Relaxed structures from a DFT study of the reaction 2 P (top layer) → P2(g) + a dimer vacancy (desorption of a group V dimer) at the two atoms of one dimer (bare P and bare P) on clean Si(001)-2×1, with its top layer of P

They can include metastable forms and reference structures, such as a clean host or a free molecule. Learned potentials proposed many of the starting structures, and made any amorphous part.

A slab (H32P16Si96), relaxed in r2SCAN+rVV10 with the first 64 atoms held:
144
Lattice="15.3748 0 0 0 15.3748 0 0 0 22.5" pbc="T T F"
H 1.922 0.789 6
H 5.766 0.789 6
H 9.609 0.789 6
H 13.453 0.789 6
H 1.922 3.055 6
H 5.766 3.055 6
H 9.609 3.055 6
H 13.453 3.055 6
H 1.922 4.633 6
H 5.766 4.633 6
H 9.609 4.633 6
H 13.453 4.633 6
H 1.922 6.899 6
H 5.766 6.899 6
H 9.609 6.899 6
H 13.453 6.899 6
H 1.922 8.476 6
H 5.766 8.476 6
H 9.609 8.476 6
H 13.453 8.476 6
H 1.922 10.742 6
H 5.766 10.742 6
H 9.609 10.742 6
H 13.453 10.742 6
H 1.922 12.32 6
H 5.766 12.32 6
H 9.609 12.32 6
H 13.453 12.32 6
H 1.922 14.586 6
H 5.766 14.586 6
H 9.609 14.586 6
H 13.453 14.586 6
Si 1.922 1.922 6.968
Si 5.766 1.922 6.968
Si 9.609 1.922 6.968
Si 13.453 1.922 6.968
Si 1.922 5.766 6.968
Si 5.766 5.766 6.968
Si 9.609 5.766 6.968
Si 13.453 5.766 6.968
Si 1.922 9.609 6.968
Si 5.766 9.609 6.968
Si 9.609 9.609 6.968
Si 13.453 9.609 6.968
Si 1.922 13.453 6.968
Si 5.766 13.453 6.968
Si 9.609 13.453 6.968
Si 13.453 13.453 6.968
Si 0 1.922 8.327
Si 3.844 1.922 8.327
Si 7.687 1.922 8.327
Si 11.531 1.922 8.327
Si 0 5.766 8.327
Si 3.844 5.766 8.327
Si 7.687 5.766 8.327
Si 11.531 5.766 8.327
Si 0 9.609 8.327
Si 3.844 9.609 8.327
Si 7.687 9.609 8.327
Si 11.531 9.609 8.327
Si 0 13.453 8.327
Si 3.844 13.453 8.327
Si 7.687 13.453 8.327
Si 11.531 13.453 8.327
Si 3.899 0 9.684
Si 7.634 0 9.684
Si 11.583 0.001 9.684
Si 15.324 0 9.684
Si 3.897 3.844 9.683
Si 7.635 3.843 9.684
Si 11.583 3.844 9.683
Si 15.321 3.844 9.684
Si 3.896 7.687 9.685
Si 7.631 7.687 9.684
Si 11.584 7.688 9.684
Si 15.323 7.688 9.684
Si 3.898 11.531 9.684
Si 7.633 11.531 9.685
Si 11.583 11.532 9.684
Si 15.323 11.531 9.684
Si 9.609 0.001 10.91
Si 1.922 3.844 10.91
Si 9.61 3.843 10.908
Si 1.922 7.687 10.909
Si 9.608 7.687 10.907
Si 1.922 11.53 10.91
Si 9.608 11.533 10.909
Si 1.924 15.373 10.909
Si 5.767 -0.001 11.179
Si 13.454 0.002 11.174
Si 5.767 3.842 11.175
Si 13.452 3.844 11.177
Si 5.764 7.686 11.18
Si 13.454 7.686 11.177
Si 5.766 11.532 11.179
Si 13.453 11.533 11.175
Si 1.923 1.921 12.184
Si 9.608 1.923 12.186
Si 1.918 5.765 12.186
Si 9.608 5.766 12.183
Si 1.921 9.608 12.187
Si 9.603 9.608 12.182
Si 1.924 13.451 12.185
Si 9.606 13.453 12.186
Si 5.766 1.922 12.605
Si 13.452 1.922 12.604
Si 5.765 5.762 12.605
Si 13.451 5.764 12.605
Si 5.762 9.609 12.606
Si 13.451 9.61 12.602
Si 5.766 13.452 12.607
Si 13.452 13.454 12.601
Si 0.214 1.922 13.736
Si 3.629 1.92 13.739
Si 7.902 1.923 13.741
Si 11.315 1.922 13.739
Si 0.213 5.763 13.741
Si 3.627 5.766 13.738
Si 7.901 5.767 13.738
Si 11.314 5.766 13.738
Si 0.211 9.608 13.738
Si 3.628 9.606 13.742
Si 7.9 9.612 13.739
Si 11.313 9.609 13.733
Si 3.628 13.449 13.741
Si 0.215 13.453 13.736
Si 7.902 13.454 13.742
Si 11.316 13.452 13.736
P 0.77 0 15.011
P 3.072 0 15.013
P 8.457 0.001 15.017
P 0.773 3.841 15.011
P 3.076 3.842 15.012
P 8.456 3.846 15.014
P 10.757 3.844 15.011
P 0.767 7.688 15.013
P 3.071 7.685 15.016
P 8.455 7.687 15.011
P 10.758 7.688 15.008
P 0.768 11.53 15.011
P 3.07 11.528 15.014
P 8.457 11.531 15.017
P 10.758 11.531 15.013
P 10.759 15.373 15.013

A slab (H32P14Si96), relaxed in r2SCAN+rVV10 with the first 64 atoms held:
142
Lattice="15.3748 0 0 0 15.3748 0 0 0 22.5" pbc="T T F"
H 1.922 0.789 6
H 5.766 0.789 6
H 9.609 0.789 6
H 13.453 0.789 6
H 1.922 3.055 6
H 5.766 3.055 6
H 9.609 3.055 6
H 13.453 3.055 6
H 1.922 4.633 6
H 5.766 4.633 6
H 9.609 4.633 6
H 13.453 4.633 6
H 1.922 6.899 6
H 5.766 6.899 6
H 9.609 6.899 6
H 13.453 6.899 6
H 1.922 8.476 6
H 5.766 8.476 6
H 9.609 8.476 6
H 13.453 8.476 6
H 1.922 10.742 6
H 5.766 10.742 6
H 9.609 10.742 6
H 13.453 10.742 6
H 1.922 12.32 6
H 5.766 12.32 6
H 9.609 12.32 6
H 13.453 12.32 6
H 1.922 14.586 6
H 5.766 14.586 6
H 9.609 14.586 6
H 13.453 14.586 6
Si 1.922 1.922 6.968
Si 5.766 1.922 6.968
Si 9.609 1.922 6.968
Si 13.453 1.922 6.968
Si 1.922 5.766 6.968
Si 5.766 5.766 6.968
Si 9.609 5.766 6.968
Si 13.453 5.766 6.968
Si 1.922 9.609 6.968
Si 5.766 9.609 6.968
Si 9.609 9.609 6.968
Si 13.453 9.609 6.968
Si 1.922 13.453 6.968
Si 5.766 13.453 6.968
Si 9.609 13.453 6.968
Si 13.453 13.453 6.968
Si 0 1.922 8.327
Si 3.844 1.922 8.327
Si 7.687 1.922 8.327
Si 11.531 1.922 8.327
Si 0 5.766 8.327
Si 3.844 5.766 8.327
Si 7.687 5.766 8.327
Si 11.531 5.766 8.327
Si 0 9.609 8.327
Si 3.844 9.609 8.327
Si 7.687 9.609 8.327
Si 11.531 9.609 8.327
Si 0 13.453 8.327
Si 3.844 13.453 8.327
Si 7.687 13.453 8.327
Si 11.531 13.453 8.327
Si 3.894 0 9.681
Si 7.629 0 9.679
Si 11.589 0 9.679
Si 15.324 0 9.68
Si 3.887 3.838 9.671
Si 7.64 3.849 9.692
Si 11.578 3.849 9.692
Si 15.331 3.838 9.67
Si 3.902 7.687 9.69
Si 7.64 7.687 9.7
Si 11.579 7.687 9.7
Si 15.316 7.687 9.691
Si 3.887 11.537 9.671
Si 7.64 11.526 9.692
Si 11.578 11.526 9.692
Si 15.331 11.537 9.671
Si 1.922 0 10.908
Si 9.609 0 10.893
Si 1.922 3.84 10.905
Si 9.609 3.888 10.946
Si 1.922 7.687 10.908
Si 9.61 7.687 10.95
Si 1.922 11.535 10.905
Si 9.609 11.488 10.945
Si 5.76 0 11.171
Si 13.459 0 11.171
Si 5.75 3.827 11.151
Si 13.469 3.827 11.151
Si 5.769 7.688 11.193
Si 13.449 7.687 11.194
Si 5.75 11.548 11.152
Si 13.469 11.548 11.151
Si 1.922 1.921 12.184
Si 9.609 1.929 12.171
Si 1.921 5.762 12.18
Si 1.922 9.612 12.18
Si 9.609 13.446 12.171
Si 1.922 13.454 12.184
Si 9.613 5.808 12.294
Si 9.607 9.568 12.293
Si 5.759 1.919 12.598
Si 13.46 1.919 12.597
Si 5.736 5.727 12.586
Si 13.481 5.726 12.587
Si 5.738 9.648 12.587
Si 13.483 9.648 12.586
Si 5.759 13.456 12.598
Si 13.46 13.456 12.598
Si 0.217 1.919 13.74
Si 3.627 1.919 13.739
Si 7.899 1.883 13.724
Si 11.32 1.885 13.723
Si 7.816 5.611 13.734
Si 11.405 5.615 13.739
Si 0.221 5.755 13.735
Si 3.621 5.755 13.735
Si 0.223 9.619 13.736
Si 3.622 9.62 13.734
Si 7.815 9.758 13.739
Si 11.403 9.767 13.733
Si 0.217 13.456 13.74
Si 3.627 13.456 13.739
Si 7.899 13.491 13.724
Si 11.32 13.491 13.723
P 0.771 0 15.015
P 3.074 0 15.015
P 8.455 0 15.011
P 10.764 0.001 15.008
P 0.771 3.839 15.014
P 3.072 3.839 15.013
P 8.455 3.786 15.005
P 10.768 3.786 15.007
P 0.772 7.687 15.004
P 3.073 7.688 15.004
P 0.772 11.536 15.014
P 3.073 11.535 15.014
P 8.453 11.588 15.006
P 10.765 11.589 15.005

A slab (H32P14Si96), relaxed in r2SCAN+rVV10 with the first 64 atoms held:
142
Lattice="15.3748 0 0 0 15.3748 0 0 0 22.5" pbc="T T F"
H 1.922 0.789 6
H 5.766 0.789 6
H 9.609 0.789 6
H 13.453 0.789 6
H 1.922 3.055 6
H 5.766 3.055 6
H 9.609 3.055 6
H 13.453 3.055 6
H 1.922 4.633 6
H 5.766 4.633 6
H 9.609 4.633 6
H 13.453 4.633 6
H 1.922 6.899 6
H 5.766 6.899 6
H 9.609 6.899 6
H 13.453 6.899 6
H 1.922 8.476 6
H 5.766 8.476 6
H 9.609 8.476 6
H 13.453 8.476 6
H 1.922 10.742 6
H 5.766 10.742 6
H 9.609 10.742 6
H 13.453 10.742 6
H 1.922 12.32 6
H 5.766 12.32 6
H 9.609 12.32 6
H 13.453 12.32 6
H 1.922 14.586 6
H 5.766 14.586 6
H 9.609 14.586 6
H 13.453 14.586 6
Si 1.922 1.922 6.968
Si 5.766 1.922 6.968
Si 9.609 1.922 6.968
Si 13.453 1.922 6.968
Si 1.922 5.766 6.968
Si 5.766 5.766 6.968
Si 9.609 5.766 6.968
Si 13.453 5.766 6.968
Si 1.922 9.609 6.968
Si 5.766 9.609 6.968
Si 9.609 9.609 6.968
Si 13.453 9.609 6.968
Si 1.922 13.453 6.968
Si 5.766 13.453 6.968
Si 9.609 13.453 6.968
Si 13.453 13.453 6.968
Si 0 1.922 8.327
Si 3.844 1.922 8.327
Si 7.687 1.922 8.327
Si 11.531 1.922 8.327
Si 0 5.766 8.327
Si 3.844 5.766 8.327
Si 7.687 5.766 8.327
Si 11.531 5.766 8.327
Si 0 9.609 8.327
Si 3.844 9.609 8.327
Si 7.687 9.609 8.327
Si 11.531 9.609 8.327
Si 0 13.453 8.327
Si 3.844 13.453 8.327
Si 7.687 13.453 8.327
Si 11.531 13.453 8.327
Si 3.892 0 9.678
Si 7.624 0 9.671
Si 11.595 0 9.671
Si 15.327 0 9.678
Si 3.886 3.836 9.668
Si 7.641 3.849 9.691
Si 11.577 3.849 9.691
Si 15.332 3.836 9.668
Si 3.907 7.687 9.696
Si 7.649 7.687 9.71
Si 11.569 7.687 9.711
Si 15.311 7.687 9.696
Si 3.886 11.539 9.668
Si 7.641 11.526 9.691
Si 11.577 11.526 9.691
Si 15.333 11.539 9.668
Si 1.922 0 10.907
Si 9.609 0 10.867
Si 1.922 3.839 10.904
Si 9.609 3.891 10.945
Si 1.922 7.687 10.908
Si 1.922 11.535 10.903
Si 9.61 11.484 10.945
Si 9.609 7.687 10.988
Si 5.746 3.824 11.146
Si 13.472 3.823 11.146
Si 5.746 11.551 11.146
Si 13.472 11.551 11.146
Si 5.756 0 11.163
Si 13.463 0 11.163
Si 5.78 7.687 11.206
Si 13.439 7.687 11.206
Si 9.609 1.918 12.149
Si 9.609 13.457 12.149
Si 1.922 1.92 12.183
Si 1.922 5.761 12.179
Si 1.922 9.613 12.179
Si 1.922 13.454 12.183
Si 9.609 5.79 12.323
Si 9.608 9.585 12.322
Si 5.758 1.913 12.591
Si 13.461 1.913 12.591
Si 5.735 5.712 12.587
Si 13.484 5.712 12.587
Si 5.735 9.663 12.587
Si 13.484 9.662 12.587
Si 5.758 13.461 12.591
Si 13.46 13.461 12.592
Si 0.216 1.917 13.737
Si 3.628 1.917 13.737
Si 7.904 1.854 13.706
Si 11.315 1.854 13.706
Si 7.807 5.501 13.748
Si 11.412 5.501 13.747
Si 0.223 5.751 13.735
Si 3.62 5.751 13.735
Si 0.224 9.624 13.735
Si 3.62 9.624 13.735
Si 7.806 9.873 13.747
Si 11.411 9.875 13.746
Si 0.216 13.458 13.737
Si 3.628 13.457 13.737
Si 7.904 13.521 13.706
Si 11.314 13.521 13.706
P 0.771 0 15.013
P 3.074 0 15.013
P 8.452 0 15.002
P 10.766 0 15.002
P 8.45 3.693 15.015
P 10.769 3.694 15.015
P 0.772 3.836 15.013
P 3.073 3.836 15.014
P 0.771 7.687 15.001
P 3.072 7.687 15
P 0.771 11.539 15.014
P 3.071 11.538 15.013
P 8.449 11.681 15.015
P 10.767 11.681 15.015

A slab (H32P14Si96), relaxed in r2SCAN+rVV10 with the first 64 atoms held:
142
Lattice="15.3748 0 0 0 15.3748 0 0 0 22.5" pbc="T T F"
H 1.922 0.789 6
H 5.766 0.789 6
H 9.609 0.789 6
H 13.453 0.789 6
H 1.922 3.055 6
H 5.766 3.055 6
H 9.609 3.055 6
H 13.453 3.055 6
H 1.922 4.633 6
H 5.766 4.633 6
H 9.609 4.633 6
H 13.453 4.633 6
H 1.922 6.899 6
H 5.766 6.899 6
H 9.609 6.899 6
H 13.453 6.899 6
H 1.922 8.476 6
H 5.766 8.476 6
H 9.609 8.476 6
H 13.453 8.476 6
H 1.922 10.742 6
H 5.766 10.742 6
H 9.609 10.742 6
H 13.453 10.742 6
H 1.922 12.32 6
H 5.766 12.32 6
H 9.609 12.32 6
H 13.453 12.32 6
H 1.922 14.586 6
H 5.766 14.586 6
H 9.609 14.586 6
H 13.453 14.586 6
Si 1.922 1.922 6.968
Si 5.766 1.922 6.968
Si 9.609 1.922 6.968
Si 13.453 1.922 6.968
Si 1.922 5.766 6.968
Si 5.766 5.766 6.968
Si 9.609 5.766 6.968
Si 13.453 5.766 6.968
Si 1.922 9.609 6.968
Si 5.766 9.609 6.968
Si 9.609 9.609 6.968
Si 13.453 9.609 6.968
Si 1.922 13.453 6.968
Si 5.766 13.453 6.968
Si 9.609 13.453 6.968
Si 13.453 13.453 6.968
Si 0 1.922 8.327
Si 3.844 1.922 8.327
Si 7.687 1.922 8.327
Si 11.531 1.922 8.327
Si 0 5.766 8.327
Si 3.844 5.766 8.327
Si 7.687 5.766 8.327
Si 11.531 5.766 8.327
Si 0 9.609 8.327
Si 3.844 9.609 8.327
Si 7.687 9.609 8.327
Si 11.531 9.609 8.327
Si 0 13.453 8.327
Si 3.844 13.453 8.327
Si 7.687 13.453 8.327
Si 11.531 13.453 8.327
Si 3.891 0 9.676
Si 7.622 0 9.669
Si 11.597 0 9.669
Si 15.328 0 9.676
Si 3.893 3.836 9.67
Si 7.641 3.848 9.701
Si 15.339 3.837 9.666
Si 11.566 3.852 9.693
Si 3.906 7.685 9.694
Si 7.646 7.693 9.706
Si 11.571 7.681 9.706
Si 15.312 7.689 9.694
Si 3.88 11.538 9.666
Si 7.652 11.523 9.694
Si 11.577 11.526 9.701
Si 15.325 11.538 9.67
Si 1.922 0 10.906
Si 9.61 0 10.86
Si 1.926 3.84 10.903
Si 1.922 7.687 10.907
Si 1.918 11.534 10.903
Si 9.614 3.902 10.975
Si 9.609 7.687 10.973
Si 9.604 11.472 10.976
Si 13.468 3.814 11.136
Si 5.75 11.56 11.137
Si 5.754 0.008 11.161
Si 5.747 3.841 11.156
Si 5.777 7.651 11.198
Si 13.441 7.724 11.198
Si 13.471 11.534 11.156
Si 13.465 15.367 11.161
Si 1.926 1.921 12.181
Si 9.596 1.911 12.151
Si 1.922 5.762 12.178
Si 1.922 9.613 12.178
Si 1.918 13.454 12.181
Si 9.623 13.464 12.151
Si 9.415 5.831 12.354
Si 9.8 9.542 12.354
Si 5.762 1.921 12.587
Si 13.471 1.906 12.587
Si 5.81 5.703 12.62
Si 13.513 5.737 12.555
Si 5.705 9.638 12.555
Si 13.41 9.671 12.62
Si 5.748 13.468 12.587
Si 13.457 13.455 12.587
Si 11.355 5.274 13.452
Si 7.861 10.095 13.457
Si 11.322 1.804 13.692
Si 0.223 1.915 13.738
Si 3.633 1.921 13.734
Si 7.9 1.892 13.712
Si 0.232 5.746 13.747
Si 3.646 5.752 13.706
Si 0.198 9.622 13.707
Si 3.611 9.628 13.747
Si 0.212 13.454 13.735
Si 3.622 13.46 13.738
Si 11.319 13.484 13.712
Si 7.896 13.57 13.692
Si 7.769 5.834 14.022
Si 11.448 9.539 14.019
P 10.73 3.712 14.919
P 8.49 11.662 14.918
P 3.074 0.003 15.012
P 8.452 0.023 15.009
P 8.435 3.745 15.003
P 0.778 3.831 15.02
P 3.079 3.844 14.999
P 0.771 7.695 14.99
P 3.072 7.68 14.989
P 0.765 11.531 14.999
P 3.066 11.544 15.02
P 10.784 11.629 14.999
P 0.771 15.372 15.012
P 10.768 15.352 15.011
